Relaxed crystal structures

HfZrO4 (P21/c), relaxed in r2SCAN+rVV10:
{"group": "P2_1/c", "cell": {"a": 5.822, "b": 4.84, "c": 5.821, "beta": 112.46}, "sites": [["Hf", "2a", 0, 0, 0], ["Zr", "2d", 0.5, 0, 0.5], ["O", "4e", 0.1509, 0.1965, 0.3452], ["O", "4e", 0.3456, 0.693, 0.6506]]}

HfGeO4 (I41/a), relaxed in r2SCAN+rVV10:
{"group": "I4_1/a", "origin": 2, "cell": {"a": 4.845, "c": 10.483}, "sites": [["Hf", "4a", 0, 0.25, 0.125], ["Ge", "4b", 0, 0.25, 0.625], ["O", "16f", 0.1726, 0.0181, 0.2929]]}

Sr3CaHf4O12 (Pm), relaxed in r2SCAN+rVV10:
{"group": "Pm", "cell": {"a": 5.702, "b": 8.099, "c": 5.766, "beta": 90.17}, "sites": [["Sr", "1a", 0, 0, 0], ["Sr", "1a", 0.4845, 0, 0.5072], ["Sr", "1b", 0.4979, 0.5, 0.443], ["Ca", "1b", 0.9855, 0.5, 0.93], ["Hf", "2c", 0.4927, 0.2526, 0.9735], ["Hf", "2c", 0.9936, 0.2519, 0.4707], ["O", "1a", 0.564, 0, 0.9656], ["O", "1a", 0.9193, 0, 0.448], ["O", "1b", 0.066, 0.5, 0.5123], ["O", "1b", 0.3984, 0.5, 0.9856], ["O", "2c", 0.2084, 0.209, 0.7573], ["O", "2c", 0.2852, 0.2155, 0.2635], ["O", "2c", 0.7076, 0.2874, 0.6871], ["O", "2c", 0.7885, 0.3014, 0.1781]]}

K2HfO3 (P63/mcm), relaxed in r2SCAN+rVV10:
{"group": "P6_3/mcm", "cell": {"a": 5.807, "c": 12.24}, "sites": [["K", "2b", 0, 0, 0], ["K", "6g", 0.3093, 0, 0.25], ["Hf", "4d", "1/3", "2/3", 0], ["O", "12k", 0.398, 0, 0.5952]]}

Li2HfO3 (C2/c), relaxed in r2SCAN+rVV10:
{"group": "C2/c", "cell": {"a": 5.313, "b": 8.956, "c": 5.326, "beta": 111.75}, "sites": [["Li", "4e", 0, 0.2418, 0.25], ["Li", "4e", 0, 0.9248, 0.25], ["Hf", "4e", 0, 0.5916, 0.25], ["O", "4c", 0.25, 0.25, 0], ["O", "8f", 0.2314, 0.424, 0.5109]]}

SrCa3Hf4O12 (Pm), relaxed in r2SCAN+rVV10:
{"group": "Pm", "cell": {"a": 5.594, "b": 7.999, "c": 5.738, "beta": 89.89}, "sites": [["Sr", "1a", -0.0012, 0, -0.0034], ["Ca", "1a", 0.4755, 0, 0.507], ["Ca", "1b", 0.4991, 0.5, 0.4145], ["Ca", "1b", 0.9786, 0.5, 0.9056], ["Hf", "2c", 0.4887, 0.2532, 0.9592], ["Hf", "2c", 0.9899, 0.2522, 0.4564], ["O", "1a", 0.5672, 0, 0.9201], ["O", "1a", 0.8889, 0, 0.4403], ["O", "1b", 0.0902, 0.5, 0.4897], ["O", "1b", 0.385, 0.5, 1.0022], ["O", "2c", 0.1962, 0.2091, 0.7496], ["O", "2c", 0.2924, 0.1978, 0.2588], ["O", "2c", 0.6942, 0.3066, 0.6642], ["O", "2c", 0.7915, 0.3029, 0.1583]]}

K4Hf5O12 (P-3m1), relaxed in r2SCAN+rVV10:
{"group": "P-3m1", "cell": {"a": 5.77, "c": 10.341}, "sites": [["K", "2c", 0, 0, 0.3225], ["K", "2d", "1/3", "2/3", 0.1129], ["Hf", "1a", 0, 0, 0], ["Hf", "2d", "1/3", "2/3", 0.4762], ["Hf", "2d", "1/3", "2/3", 0.7833], ["O", "6i", 0.1649, 0.8351, 0.8785], ["O", "6i", 0.4905, 0.5095, 0.623]]}

Cs2HfO3 (Cmcm), relaxed in r2SCAN+rVV10:
{"group": "Cmcm", "cell": {"a": 11.238, "b": 7.658, "c": 5.866}, "sites": [["Cs", "8g", 0.163, 0.1459, 0.25], ["Hf", "4c", 0, 0.5827, 0.25], ["O", "4c", 0, 0.8316, 0.25], ["O", "8e", 0.3821, 0, 0]]}

Ba3Hf2O7 (I4/mmm), relaxed in r2SCAN+rVV10:
{"group": "I4/mmm", "cell": {"a": 4.16, "c": 21.733}, "sites": [["Ba", "2a", 0, 0, 0], ["Ba", "4e", 0, 0, 0.1862], ["Hf", "4e", 0, 0, 0.4031], ["O", "2b", 0, 0, 0.5], ["O", "4e", 0, 0, 0.3075], ["O", "8g", 0, 0.5, 0.0958]]}
